Relaxed crystal structures

Mn3Co2 (R-3m), relaxed in OFR2:
{"group": "R-3m", "cell": {"a": 2.471, "c": 30.383}, "sites": [["Mn", "3a", 0, 0, 0], ["Mn", "6c", 0, 0, 0.4022], ["Co", "6c", 0, 0, 0.1997]]}
